Relaxed point defects in TeSiGa2 (I-42d)

Each is one defect in a periodic cell, named by the atoms that it adds and removes. Nearby atoms may have rearranged, and its site needn't be the most stable one. Unless it was free, the lattice is the bulk crystal's, which may come from another functional.

One interstitial Si atom (Ga24Si13Te12, charge +4), loosely relaxed in r2SCAN:
49
Lattice="2.9537 -8.8612 -5.9137 2.9537 8.8612 -5.9137 8.8612 -2.9537 5.9137" pbc="T T T"
Te 5.932 -3.015 -8.847
Si 8.79 0.03 -8.798
Ga 4.411 -4.742 -7.394
Ga 4.428 1.348 -7.367
Ga 7.641 -1.506 -7.305
Te 9.109 -3.304 -6.041
Si 5.848 -5.913 -5.885
Te 14.687 -2.961 -5.889
Si 5.441 0.882 -5.134
Si 6.89 -0.99 -4.85
Ga 10.844 -1.592 -4.552
Ga 4.663 4.431 -4.563
Ga 12.993 -4.485 -4.452
Ga 7.158 -4.437 -4.525
Ga 7.614 1.785 -4.521
Ga 4.658 -7.412 -4.411
Ga 4.332 -1.322 -4.245
Si 5.565 2.6 -3.284
Si 5.99 -2.782 -3.152
Te 8.884 -0.132 -3.181
Te 8.871 -5.87 -2.986
Te 2.956 -5.835 -2.986
Te 8.795 5.843 -3.022
Si 11.921 -2.996 -2.91
Te 2.66 0.052 -2.818
Ga 7.477 3.752 -1.824
Ga 4.375 -3.994 -1.623
Ga 10.31 -10.087 -1.506
Ga 7.433 -7.676 -1.536
Ga 10.322 -4.088 -1.51
Ga 10.388 1.855 -1.539
Ga 1.307 -1.819 -1.39
Ga 7.27 -1.727 -1.407
Ga 4.314 1.691 -1.409
Te 6.069 -5.673 -0.232
Si 8.901 -8.831 -0.062
Si 8.887 -2.851 -0.064
Te 11.708 0.077 -0.093
Si 8.844 2.839 -0.052
Te 11.827 -5.829 -0.039
Si 2.944 -2.913 -0.038
Te 5.823 0.009 0.035
Ga 10.058 -7.348 1.43
Ga 7.705 -4.28 1.44
Ga 9.973 -1.355 1.43
Ga 4.038 -1.48 1.533
Ga 7.612 1.461 1.472
Si 8.827 -5.866 2.833
Si 8.798 0.03 2.956

One interstitial Si atom (Ga24Si13Te12, charge -2), loosely relaxed in r2SCAN:
49
Lattice="2.9537 -8.8612 -5.9137 2.9537 8.8612 -5.9137 8.8612 -2.9537 5.9137" pbc="T T T"
Te 5.91 -2.858 -8.893
Te 5.899 2.985 -8.811
Ga 4.504 -4.691 -7.391
Ga 7.428 -1.144 -7.428
Ga 4.395 1.215 -7.332
Si 11.607 -0.055 -5.994
Si 5.909 -5.924 -5.879
Te 2.966 -2.995 -5.89
Te 8.84 -2.951 -5.887
Si 5.95 0.01 -5.942
Te 8.83 2.94 -5.902
Te 2.93 2.959 -5.809
Si 14.303 -2.319 -5.353
Ga 4.576 -7.439 -4.547
Ga 4.825 -1.498 -4.475
Ga 7.105 -4.468 -4.401
Ga 13.016 -4.126 -4.368
Ga 7.067 1.474 -4.396
Ga 4.721 4.457 -4.409
Ga 10.579 -1.473 -4.345
Si 5.86 -8.784 -3.034
Te 3.138 -0.018 -2.999
Te 8.886 -5.918 -2.906
Si 5.93 -2.976 -2.932
Te 8.834 0.032 -2.873
Si 5.934 2.998 -2.924
Si 11.699 -2.933 -2.794
Ga 1.93 -2.211 -1.884
Ga 7.263 -7.642 -1.484
Ga 7.447 4.186 -1.473
Ga 4.46 -4.13 -1.406
Ga 7.38 -1.779 -1.425
Ga 4.482 1.808 -1.43
Ga 10.453 1.876 -1.422
Ga 10.333 -9.955 -1.311
Ga 10.27 -4.144 -1.335
Si 3.023 -2.962 0.049
Te 5.955 0.041 0.047
Si 8.802 -2.97 0.113
Si 8.99 3.126 0.051
Ga 10.056 -7.621 1.311
Ga 4.11 -1.407 1.48
Ga 7.815 1.546 1.486
Ga 7.667 -4.481 1.579
Ga 10 -1.551 1.646
Si 8.973 -6.152 2.772
Te 5.846 -2.873 2.92
Si 8.854 0.028 3.052
Te 8.733 -3.763 4.478

One interstitial Si atom (Ga24Si13Te12, charge -4), loosely relaxed in r2SCAN:
49
Lattice="2.9537 -8.8612 -5.9137 2.9537 8.8612 -5.9137 8.8612 -2.9537 5.9137" pbc="T T T"
Te 6.119 -2.852 -8.764
Ga 4.279 -4.812 -7.56
Ga 7.596 -1.006 -7.422
Ga 4.546 1.266 -7.376
Si 5.82 -5.86 -6.023
Te 2.964 -2.888 -5.922
Te 8.897 -2.905 -5.934
Si 12.029 -0.283 -5.93
Si 6 0.023 -5.929
Te 3.013 2.929 -5.892
Te 3.152 8.683 -5.772
Ga 6.934 -4.254 -4.581
Ga 7.106 1.545 -4.457
Ga 4.797 4.466 -4.481
Ga 4.909 -7.377 -4.438
Ga 10.715 -1.519 -4.378
Ga 4.712 -1.389 -4.431
Ga 13.097 -4.49 -4.303
Te 2.863 0.059 -3.071
Te 8.743 5.792 -3.095
Si 6.19 -8.815 -3.005
Te 3.08 -5.904 -3.018
Te 8.726 -5.456 -2.994
Si 5.875 -2.866 -2.992
Te 8.891 0.03 -2.953
Si 5.9 2.961 -2.956
Si 11.899 -2.948 -2.853
Si 10.698 -8.086 -2.378
Ga 8.269 -8.102 -2.012
Ga 1.556 -1.836 -1.592
Ga 4.347 1.779 -1.561
Ga 4.559 -4.204 -1.473
Ga 7.388 -1.766 -1.478
Ga 10.451 1.743 -1.49
Ga 7.422 4.113 -1.473
Ga 10.352 -3.896 -1.278
Te 5.963 -6.08 -0.138
Si 3.02 -3.007 -0.119
Te 5.889 0.086 -0.083
Si 8.992 2.966 -0.007
Si 8.758 -2.827 0.168
Ga 7.58 -4.541 1.341
Ga 4.123 -1.487 1.317
Ga 10.079 -7.475 1.398
Ga 7.496 1.817 1.412
Si 9.726 0.688 1.939
Ga 9.28 -1.623 2.284
Si 8.87 -5.939 2.846
Ga 7.595 -1.553 4.253

One interstitial Si atom (Ga24Si13Te12, charge +1, atomic moments summing to 0.4 μB), loosely relaxed in r2SCAN:
49
Lattice="2.9537 -8.8612 -5.9137 2.9537 8.8612 -5.9137 8.8612 -2.9537 5.9137" pbc="T T T"
Te 5.859 -2.985 -8.84
Ga 4.416 1.209 -7.394
Ga 4.354 -4.764 -7.341
Ga 7.394 -1.179 -7.326
Si 5.915 -5.866 -5.913
Te 8.857 -2.941 -5.9
Si 5.889 0.041 -5.921
Si 11.791 0.011 -5.906
Ga 4.714 -1.457 -4.456
Ga 4.716 4.38 -4.453
Si 4.794 7.433 -4.488
Ga 4.722 -7.299 -4.423
Ga 7.082 -4.412 -4.415
Ga 12.955 -4.408 -4.425
Ga 10.619 -1.462 -4.423
Ga 7.08 1.487 -4.432
Si 5.922 -8.834 -2.953
Te 8.863 -5.883 -2.956
Si 5.923 -2.897 -2.973
Te 2.953 0.035 -2.975
Te 8.862 0.027 -2.968
Si 11.778 2.946 -2.971
Si 5.91 2.951 -2.951
Te 2.92 -5.863 -2.949
Si 11.804 -2.927 -2.948
Te 8.87 5.872 -2.939
Ga 1.485 -1.755 -1.573
Ga 10.248 -9.973 -1.529
Ga 7.418 -7.621 -1.452
Ga 4.474 -4.133 -1.536
Ga 10.339 -4.116 -1.464
Ga 7.409 -1.747 -1.489
Ga 4.41 1.8 -1.479
Ga 10.325 1.781 -1.47
Ga 7.349 4.137 -1.461
Te 11.777 -11.748 -0.035
Te 5.875 -5.889 -0.03
Te 11.793 -5.901 0.012
Si 2.972 -2.951 -0.018
Si 8.853 -2.942 -0.003
Te 11.776 -0.007 -0.006
Te 5.971 0.067 -0.024
Si 8.867 2.989 -0.017
Ga 10.026 -7.358 1.475
Ga 7.68 -4.421 1.469
Ga 10.004 -1.465 1.479
Ga 4.363 -1.446 1.457
Ga 7.711 1.541 1.496
Si 8.827 0.008 2.951

One interstitial Si atom (Ga24Si13Te12, charge +3, atomic moments summing to 0.5 μB), loosely relaxed in r2SCAN:
49
Lattice="2.9537 -8.8612 -5.9137 2.9537 8.8612 -5.9137 8.8612 -2.9537 5.9137" pbc="T T T"
Te 5.92 -3.028 -8.898
Si 8.767 0.015 -8.803
Ga 4.415 -4.752 -7.412
Ga 4.432 1.362 -7.369
Ga 7.507 -1.466 -7.333
Te 9.066 -3.229 -6.04
Si 5.867 -5.915 -5.908
Te 14.694 -2.958 -5.898
Si 5.449 0.889 -5.153
Si 6.814 -1.033 -4.935
Ga 4.705 4.413 -4.57
Ga 12.979 -4.49 -4.466
Ga 7.154 -4.436 -4.533
Ga 10.812 -1.568 -4.505
Ga 4.673 -7.408 -4.432
Ga 7.639 1.683 -4.422
Ga 4.334 -1.345 -4.317
Si 5.651 2.63 -3.255
Si 6.017 -2.767 -3.169
Te 8.855 -5.879 -2.987
Te 2.962 -5.826 -2.996
Te 8.979 -0.1 -3.016
Te 8.807 5.862 -3.021
Si 11.93 -2.999 -2.91
Te 2.707 0.057 -2.842
Ga 7.455 3.837 -1.754
Ga 4.403 -3.982 -1.632
Ga 10.359 1.811 -1.556
Ga 10.301 -10.076 -1.501
Ga 7.396 -7.682 -1.521
Ga 10.316 -4.088 -1.514
Ga 1.342 -1.797 -1.418
Ga 7.327 -1.709 -1.443
Ga 4.352 1.699 -1.431
Te 6.03 -5.713 -0.188
Te 11.784 -5.867 -0.055
Si 2.955 -2.905 -0.05
Si 8.873 -2.875 -0.051
Te 11.721 0.087 -0.076
Si 8.849 2.848 -0.06
Si 8.873 -8.839 -0.049
Te 5.838 -0.005 0.024
Ga 10.016 -7.349 1.445
Ga 9.977 -1.369 1.428
Ga 7.703 -4.313 1.452
Ga 4.039 -1.475 1.529
Ga 7.622 1.467 1.462
Si 8.829 -5.86 2.88
Si 8.794 0.021 2.952

One interstitial Si atom (Ga24Si13Te12, charge -1, atomic moments summing to 0.5 μB), loosely relaxed in r2SCAN:
49
Lattice="2.9537 -8.8612 -5.9137 2.9537 8.8612 -5.9137 8.8612 -2.9537 5.9137" pbc="T T T"
Te 5.91 -2.856 -8.896
Te 5.907 2.977 -8.787
Ga 4.509 -4.677 -7.391
Ga 7.434 -1.151 -7.418
Ga 4.396 1.187 -7.327
Si 5.906 -5.916 -5.883
Te 2.971 -2.985 -5.878
Te 8.847 -2.947 -5.887
Si 11.723 -0.073 -5.901
Si 5.956 0 -5.933
Te 8.863 2.893 -5.9
Te 2.933 2.95 -5.831
Si 14.308 -2.39 -5.301
Ga 4.578 -7.408 -4.524
Ga 4.832 -1.508 -4.469
Ga 7.111 -4.468 -4.401
Ga 7.063 1.48 -4.397
Ga 4.706 4.455 -4.417
Ga 12.968 -4.188 -4.349
Ga 10.576 -1.493 -4.326
Si 11.866 2.771 -3.081
Si 5.864 -8.792 -3.028
Te 3.141 -0.007 -3.023
Te 8.89 -5.926 -2.909
Si 5.946 -2.979 -2.928
Te 8.836 0.036 -2.879
Si 5.927 3.006 -2.93
Si 11.687 -2.958 -2.78
Ga 1.916 -2.126 -1.846
Ga 7.356 -7.715 -1.491
Ga 7.431 4.202 -1.477
Ga 10.364 -9.978 -1.396
Ga 4.509 -4.165 -1.402
Ga 7.387 -1.768 -1.426
Ga 4.477 1.813 -1.434
Ga 10.408 1.821 -1.412
Ga 10.257 -4.162 -1.322
Si 3.038 -2.997 0.03
Te 5.948 0.049 0.029
Si 8.956 3.106 0.034
Si 8.795 -2.966 0.112
Ga 10.101 -7.546 1.4
Ga 4.08 -1.385 1.43
Ga 7.62 -4.47 1.544
Ga 7.784 1.553 1.475
Ga 10.013 -1.534 1.613
Te 5.786 -2.842 2.894
Si 8.88 0.056 3.015
Te 8.676 -3.646 4.391

One interstitial Si atom (Ga24Si13Te12, charge -3, atomic moments summing to 0.4 μB), loosely relaxed in r2SCAN:
49
Lattice="2.9537 -8.8612 -5.9137 2.9537 8.8612 -5.9137 8.8612 -2.9537 5.9137" pbc="T T T"
Te 6.133 -2.824 -8.783
Ga 4.289 -4.788 -7.556
Ga 7.599 -1 -7.412
Ga 4.58 1.276 -7.401
Si 5.824 -5.849 -6.016
Te 2.952 -2.879 -5.908
Te 8.901 -2.91 -5.94
Si 12.007 -0.263 -5.946
Si 6.006 0.042 -5.926
Te 3.053 2.954 -5.92
Te 3.12 8.685 -5.82
Ga 6.951 -4.257 -4.568
Ga 4.898 -7.386 -4.457
Ga 4.801 4.466 -4.471
Ga 10.693 -1.507 -4.385
Ga 4.704 -1.367 -4.435
Ga 7.111 1.554 -4.445
Ga 13.083 -4.479 -4.311
Te 8.742 5.742 -3.082
Si 6.189 -8.823 -3.015
Te 3.104 -5.912 -3.031
Te 8.771 -5.462 -2.958
Si 5.867 -2.854 -2.988
Te 2.837 0.066 -3.031
Si 11.91 -2.917 -2.867
Te 8.897 0.035 -2.949
Si 5.901 2.962 -2.945
Si 10.73 -8.198 -2.383
Ga 8.238 -8.031 -2.002
Ga 1.556 -1.856 -1.593
Ga 4.345 1.789 -1.557
Ga 4.55 -4.196 -1.47
Ga 7.387 -1.747 -1.489
Ga 10.46 1.744 -1.488
Ga 7.42 4.086 -1.449
Ga 10.378 -3.865 -1.277
Te 5.949 -6.064 -0.133
Si 3.017 -3.008 -0.106
Te 5.874 0.07 -0.09
Si 8.988 2.938 0.014
Si 8.735 -2.839 0.167
Ga 7.582 -4.565 1.347
Ga 4.14 -1.511 1.337
Ga 10.091 -7.493 1.408
Ga 7.469 1.745 1.388
Si 9.771 0.744 1.921
Ga 9.25 -1.56 2.219
Si 8.879 -5.954 2.842
Ga 7.534 -1.631 4.3

One interstitial Ga atom (Ga25Si12Te12, charge +3), loosely relaxed in r2SCAN:
49
Lattice="2.9537 -8.8612 -5.9137 2.9537 8.8612 -5.9137 8.8612 -2.9537 5.9137" pbc="T T T"
Te 5.968 -2.919 -8.849
Ga 4.643 1.048 -7.559
Ga 4.365 -4.655 -7.298
Ga 7.598 -1.125 -7.292
Te 3.053 2.875 -5.992
Si 5.908 -5.883 -5.93
Te 8.955 -2.998 -5.908
Si 5.986 -0.035 -5.919
Ga 12.995 -4.366 -4.46
Ga 7.041 -4.346 -4.47
Ga 10.695 -1.437 -4.471
Ga 7.163 1.477 -4.474
Ga 4.848 4.424 -4.459
Ga 4.75 -7.355 -4.42
Ga 4.699 -1.418 -4.434
Si 5.97 -8.824 -2.975
Te 2.994 -5.882 -2.981
Te 8.786 -5.799 -2.958
Si 5.874 -2.897 -2.977
Si 11.81 -2.93 -2.975
Te 8.881 -0.024 -3.002
Te 2.932 0.053 -2.963
Si 5.943 2.887 -2.973
Ga 10.368 1.716 -1.578
Ga 7.415 4.168 -1.565
Ga 7.426 -7.632 -1.493
Ga 4.465 -4.132 -1.48
Ga 10.335 -4.086 -1.484
Ga 1.512 -1.762 -1.482
Ga 7.366 -1.738 -1.519
Ga 4.418 1.787 -1.482
Ga 10.344 -10.124 -1.404
Si 8.913 -8.793 -0.027
Te 5.936 -5.898 -0.019
Te 11.788 -5.826 0.011
Si 2.998 -2.929 -0.028
Si 8.807 -2.941 -0.045
Te 0.044 -0.009 -0.002
Te 5.857 -0.012 -0.046
Si 8.862 2.881 0.016
Ga 10.016 -1.515 1.447
Ga 10.076 -7.358 1.489
Ga 7.68 -4.435 1.464
Ga 4.14 -1.472 1.484
Ga 10.254 1.423 1.467
Ga 7.416 1.522 1.485
Si 8.9 -5.863 2.941
Te 5.95 -2.934 2.933
Si 8.766 0.089 2.943

One interstitial Ga atom (Ga25Si12Te12, charge +1), relaxed in r2SCAN:
49
Lattice="2.9537 -8.8612 -5.9137 2.9537 8.8612 -5.9137 8.8612 -2.9537 5.9137" pbc="T T T"
Te 5.904 -0.005 -11.812
Te 5.912 -2.925 -8.872
Ga 4.5 -4.685 -7.382
Ga 7.36 -1.134 -7.403
Ga 4.433 1.196 -7.396
Si 5.948 -5.92 -5.91
Te 2.966 -2.973 -5.914
Te 8.86 -2.886 -5.92
Si 5.89 0.015 -5.913
Te 8.845 2.951 -5.9
Si 5.895 5.897 -5.906
Ga 8.88 -5.914 -5.841
Ga 4.714 -1.482 -4.454
Ga 4.72 -7.378 -4.429
Ga 7.021 -4.379 -4.353
Ga 12.993 -4.416 -4.424
Ga 10.644 -1.451 -4.416
Ga 7.082 1.469 -4.431
Ga 4.699 4.43 -4.432
Si 5.908 -8.848 -2.959
Te 2.958 -5.901 -2.96
Si 11.824 -2.938 -2.958
Te 2.882 -0.104 -2.997
Te 8.838 -0.018 -2.957
Si 5.9 2.958 -2.969
Te 8.889 -5.912 -2.863
Si 5.842 -2.91 -2.911
Si 11.77 2.933 -2.942
Ga 4.32 1.682 -1.623
Ga 7.496 4.248 -1.631
Ga 4.406 -4.154 -1.453
Ga 7.404 -1.804 -1.482
Ga 10.296 1.735 -1.478
Ga 10.378 -10.019 -1.437
Ga 7.363 -7.706 -1.441
Ga 10.39 -4.114 -1.449
Ga 1.419 -1.82 -1.439
Si 8.879 -8.848 0.014
Si 8.869 -2.972 -0.005
Te 5.914 -0.059 0.004
Te 11.798 -0.007 0.002
Si 8.845 2.987 -0.015
Ga 10.038 -7.377 1.504
Ga 7.69 -4.447 1.463
Ga 4.103 -1.469 1.472
Ga 10.051 -1.505 1.473
Ga 7.799 1.426 1.561
Te 5.981 -2.858 2.888
Si 8.97 -0.047 3.017

One interstitial Ga atom (Ga25Si12Te12, charge +2, atomic moments summing to 0.6 μB), loosely relaxed in r2SCAN:
49
Lattice="2.9537 -8.8612 -5.9137 2.9537 8.8612 -5.9137 8.8612 -2.9537 5.9137" pbc="T T T"
Te 5.992 -2.893 -8.826
Ga 4.606 1.082 -7.524
Ga 4.396 -4.686 -7.321
Ga 7.548 -1.105 -7.314
Te 3.049 2.869 -5.991
Si 5.921 -5.895 -5.929
Te 8.921 -2.957 -5.912
Si 5.966 -0.011 -5.912
Ga 7.062 -4.368 -4.469
Ga 13.01 -4.362 -4.464
Ga 10.678 -1.442 -4.456
Ga 7.131 1.488 -4.454
Ga 4.827 4.435 -4.452
Ga 4.748 -7.359 -4.432
Ga 4.716 -1.437 -4.437
Si 5.964 -8.818 -2.975
Te 2.997 -5.885 -2.982
Te 8.816 -5.824 -2.964
Si 5.896 -2.914 -2.977
Si 11.823 -2.928 -2.975
Te 2.947 0.025 -2.96
Te 8.874 -0.005 -2.993
Si 5.937 2.925 -2.963
Ga 10.351 1.741 -1.565
Ga 7.425 -7.635 -1.493
Ga 4.467 -4.129 -1.481
Ga 10.353 -4.101 -1.49
Ga 1.502 -1.766 -1.484
Ga 7.385 -1.749 -1.512
Ga 4.427 1.787 -1.493
Ga 7.388 4.189 -1.531
Ga 10.324 -10.096 -1.434
Si 8.895 -8.811 -0.016
Te 5.925 -5.904 -0.012
Te 11.803 -5.856 0.004
Si 8.834 -2.955 -0.041
Si 2.993 -2.932 -0.026
Te 0.034 0.007 -0.017
Te 5.864 -0.015 -0.047
Si 8.849 2.929 -0.008
Ga 10.254 1.449 1.449
Ga 10.069 -7.367 1.485
Ga 7.679 -4.434 1.459
Ga 4.137 -1.468 1.479
Ga 10.033 -1.538 1.462
Ga 7.465 1.498 1.468
Si 8.89 -5.873 2.94
Te 5.93 -2.941 2.931
Si 8.806 0.036 2.935

Te in place of one Si atom (Ga24Si11Te13, charge +2), relaxed in r2SCAN:
48
Lattice="2.9537 -8.8612 -5.9137 2.9537 8.8612 -5.9137 8.8612 -2.9537 5.9137" pbc="T T T"
Te 5.888 -2.993 -8.907
Ga 7.55 -1.385 -7.573
Ga 4.26 1.375 -7.581
Ga 4.436 -4.762 -7.393
Si 5.905 -5.921 -5.912
Te 8.86 -2.991 -5.892
Te 5.909 0.001 -5.909
Ga 4.704 -7.397 -4.455
Ga 13.01 -4.431 -4.47
Ga 10.646 -1.48 -4.476
Ga 4.75 4.431 -4.461
Ga 7.079 -4.47 -4.422
Ga 4.51 -1.653 -4.255
Ga 7.298 1.64 -4.243
Si 5.95 -8.818 -2.99
Te 2.974 -5.869 -2.984
Te 8.861 -5.917 -2.961
Si 11.769 -3.007 -3.002
Te 8.859 5.907 -2.957
Si 5.945 -2.996 -2.92
Te 2.915 0.013 -2.935
Te 8.905 -0.036 -2.935
Si 5.87 2.989 -2.915
Ga 10.342 -10.052 -1.486
Ga 7.414 -7.688 -1.471
Ga 10.3 -4.134 -1.479
Ga 1.459 -1.781 -1.457
Ga 4.431 1.748 -1.451
Ga 10.346 1.792 -1.475
Ga 7.407 4.143 -1.475
Ga 4.429 -4.133 -1.438
Ga 7.37 -1.751 -1.449
Si 8.885 -8.862 -0.01
Te 5.941 -5.901 -0.007
Te 11.783 -5.932 -0.037
Si 2.962 -2.93 0.005
Si 8.851 -2.947 -0.004
Te 5.909 0.004 -0.001
Te 11.798 0.016 0.014
Si 8.863 2.947 -0.005
Te 11.81 5.903 -0.001
Ga 10.015 -7.368 1.478
Ga 7.686 -4.408 1.501
Ga 4.16 -1.476 1.479
Ga 10.014 -1.475 1.473
Ga 7.682 1.478 1.475
Si 8.861 -5.896 2.958
Si 8.854 0.002 2.95

Te in place of one Ga atom (Ga23Si12Te13, charge +3), relaxed in r2SCAN:
48
Lattice="2.9537 -8.8612 -5.9137 2.9537 8.8612 -5.9137 8.8612 -2.9537 5.9137" pbc="T T T"
Te 5.916 -2.962 -8.889
Si 8.981 -0.058 -8.785
Te 5.784 3.111 -8.723
Ga 4.419 -4.711 -7.414
Ga 7.336 -1.195 -7.379
Ga 4.37 1.145 -7.344
Si 6.07 -5.814 -6.01
Te 2.983 -2.966 -5.918
Te 8.855 -2.932 -5.931
Si 5.903 0.014 -5.91
Si 11.783 -0.003 -5.926
Te 8.843 2.963 -5.884
Si 5.89 5.9 -5.902
Te 4.654 -7.355 -4.449
Ga 12.938 -4.48 -4.383
Ga 7.15 -4.385 -4.37
Ga 4.732 -1.482 -4.442
Ga 10.605 -1.465 -4.429
Ga 7.077 1.458 -4.406
Ga 4.715 4.405 -4.438
Te 8.893 -5.883 -2.962
Si 5.921 -2.923 -2.952
Si 11.798 -2.937 -2.967
Te 2.949 -0.03 -2.976
Te 8.863 0.008 -2.964
Si 5.893 2.954 -2.953
Si 11.753 2.955 -2.955
Te 8.816 5.898 -2.974
Ga 10.282 -10.007 -1.543
Ga 10.371 -4.143 -1.461
Ga 1.527 -1.827 -1.534
Ga 7.446 -1.785 -1.495
Ga 4.493 1.629 -1.508
Ga 10.315 1.749 -1.472
Ga 7.352 4.141 -1.471
Ga 7.423 -7.539 -1.435
Ga 4.517 -4.082 -1.408
Te 11.658 5.738 -0.175
Si 8.892 -2.963 -0.007
Te 5.967 -0.022 -0.003
Te 11.802 0.016 -0.006
Si 8.845 2.96 -0.031
Ga 10.002 -7.312 1.421
Ga 4.188 -1.469 1.402
Ga 7.676 -4.406 1.468
Ga 10.05 -1.484 1.47
Ga 7.708 1.494 1.496
Si 8.882 -0.009 2.94

Te in place of one Ga atom (Ga23Si12Te13, charge +1), relaxed in r2SCAN:
48
Lattice="2.9537 -8.8612 -5.9137 2.9537 8.8612 -5.9137 8.8612 -2.9537 5.9137" pbc="T T T"
Te 5.908 -2.969 -8.861
Te 5.683 3.316 -8.564
Ga 4.429 -4.754 -7.365
Ga 7.377 -1.172 -7.407
Ga 4.416 1.24 -7.372
Si 6.031 -5.901 -5.938
Te 2.969 -2.977 -5.899
Te 8.841 -2.95 -5.921
Si 11.829 -0.054 -5.936
Si 5.916 0.03 -5.942
Ga 4.757 -1.467 -4.46
Te 4.472 -7.398 -4.45
Ga 12.958 -4.479 -4.413
Ga 7.132 -4.439 -4.364
Ga 10.623 -1.481 -4.435
Ga 7.096 1.48 -4.439
Ga 4.718 4.437 -4.44
Si 5.935 -2.926 -2.956
Si 11.848 -2.927 -2.965
Te 2.978 -0.014 -2.981
Te 8.878 0.019 -2.974
Si 5.903 2.957 -2.975
Te 8.773 5.911 -3.002
Si 6.013 -8.848 -2.914
Te 8.913 -5.898 -2.939
Ga 1.58 -1.918 -1.622
Ga 10.302 -10.107 -1.529
Ga 10.398 -4.124 -1.46
Ga 7.453 -1.77 -1.508
Ga 4.49 1.693 -1.501
Ga 10.334 1.786 -1.482
Ga 7.356 4.13 -1.471
Ga 7.435 -7.6 -1.427
Ga 4.536 -4.018 -1.348
Te 11.619 5.559 -0.332
Te 5.928 -5.891 0.023
Si 2.969 -2.909 0.043
Si 8.899 -2.941 -0.008
Te 5.948 -0.024 -0.004
Te 11.782 0.022 0.023
Si 8.831 2.932 -0.009
Ga 9.974 -7.37 1.417
Ga 4.138 -1.4 1.435
Ga 7.665 -4.361 1.488
Ga 10.052 -1.474 1.487
Ga 7.7 1.448 1.491
Si 8.816 -5.905 2.898
Si 8.87 -0.034 2.976

Te in place of one Ga atom (Ga23Si12Te13, charge +2, atomic moments summing to 0.6 μB), relaxed in r2SCAN:
48
Lattice="2.9537 -8.8612 -5.9137 2.9537 8.8612 -5.9137 8.8612 -2.9537 5.9137" pbc="T T T"
Te 5.914 -2.968 -8.874
Te 5.706 3.227 -8.623
Ga 4.423 -4.729 -7.389
Ga 7.353 -1.185 -7.392
Ga 4.383 1.194 -7.347
Si 6.053 -5.86 -5.984
Te 2.973 -2.973 -5.907
Te 8.84 -2.944 -5.926
Si 5.908 0.023 -5.925
Si 11.802 -0.029 -5.931
Te 8.868 2.968 -5.889
Si 5.909 5.919 -5.888
Te 4.578 -7.387 -4.457
Ga 4.742 -1.475 -4.452
Ga 12.948 -4.482 -4.393
Ga 7.138 -4.421 -4.364
Ga 10.607 -1.474 -4.433
Ga 7.09 1.472 -4.427
Ga 4.712 4.42 -4.438
Te 8.909 -5.893 -2.952
Si 5.932 -2.923 -2.957
Si 11.823 -2.929 -2.967
Te 2.967 -0.021 -2.98
Te 8.872 0.017 -2.969
Si 5.901 2.955 -2.971
Si 11.756 2.968 -2.981
Te 8.792 5.898 -2.978
Si 6.024 -8.902 -2.899
Ga 1.564 -1.87 -1.584
Ga 10.291 -10.057 -1.537
Ga 10.388 -4.134 -1.458
Ga 7.452 -1.773 -1.504
Ga 4.497 1.666 -1.51
Ga 10.323 1.77 -1.476
Ga 7.348 4.131 -1.467
Ga 7.43 -7.573 -1.442
Ga 4.532 -4.052 -1.383
Te 11.662 5.659 -0.239
Si 8.897 -2.95 -0.009
Te 5.959 -0.021 -0.009
Te 11.785 0.021 0.014
Si 8.836 2.945 -0.016
Ga 9.975 -7.33 1.418
Ga 4.174 -1.444 1.415
Ga 7.667 -4.372 1.481
Ga 10.05 -1.481 1.481
Ga 7.702 1.465 1.491
Si 8.876 -0.022 2.959

Si in place of one Te atom (Ga24Si13Te11, charge -2), relaxed in r2SCAN:
48
Lattice="2.9537 -8.8612 -5.9137 2.9537 8.8612 -5.9137 8.8612 -2.9537 5.9137" pbc="T T T"
Te 5.886 -2.934 -8.902
Ga 4.461 -4.751 -7.412
Ga 7.393 -1.184 -7.43
Ga 4.419 1.187 -7.422
Si 5.877 -5.963 -5.888
Te 8.852 -2.96 -5.918
Si 5.909 0.001 -5.941
Ga 4.547 -7.578 -4.632
Ga 13.17 -4.238 -4.62
Ga 7.061 -4.452 -4.447
Ga 4.712 -1.461 -4.439
Ga 10.664 -1.464 -4.449
Ga 7.084 1.477 -4.447
Ga 4.729 4.461 -4.431
Si 5.877 -8.824 -3.018
Te 2.96 -5.933 -3.001
Te 8.854 -5.906 -2.96
Si 5.892 -2.96 -2.963
Si 11.843 -2.987 -3.009
Te 8.857 -0.001 -2.96
Si 5.908 2.958 -2.964
Te 2.937 -0.011 -2.938
Ga 7.385 -7.721 -1.501
Ga 4.37 -4.132 -1.496
Ga 10.352 -4.119 -1.494
Ga 7.378 -1.781 -1.473
Ga 4.419 1.777 -1.485
Ga 10.333 1.811 -1.473
Ga 7.409 4.123 -1.484
Ga 10.518 -10.21 -1.285
Ga 1.288 -1.592 -1.288
Si 8.909 -8.875 -0.044
Te 5.902 -5.906 -0.02
Te 11.813 -5.917 -0.007
Si 8.871 -2.953 0.007
Si 2.9 -2.915 -0.042
Te 5.914 -0.001 0.004
Te 11.806 0 0.002
Si 8.895 3.008 0.036
Ga 10.007 -7.391 1.505
Ga 7.679 -4.436 1.506
Ga 4.117 -1.509 1.493
Ga 10.034 -1.464 1.512
Ga 7.723 1.49 1.49
Si 8.905 -5.871 2.999
Te 5.927 -2.942 2.981
Si 8.815 -0.025 3.004
Si 8.855 -2.953 5.902
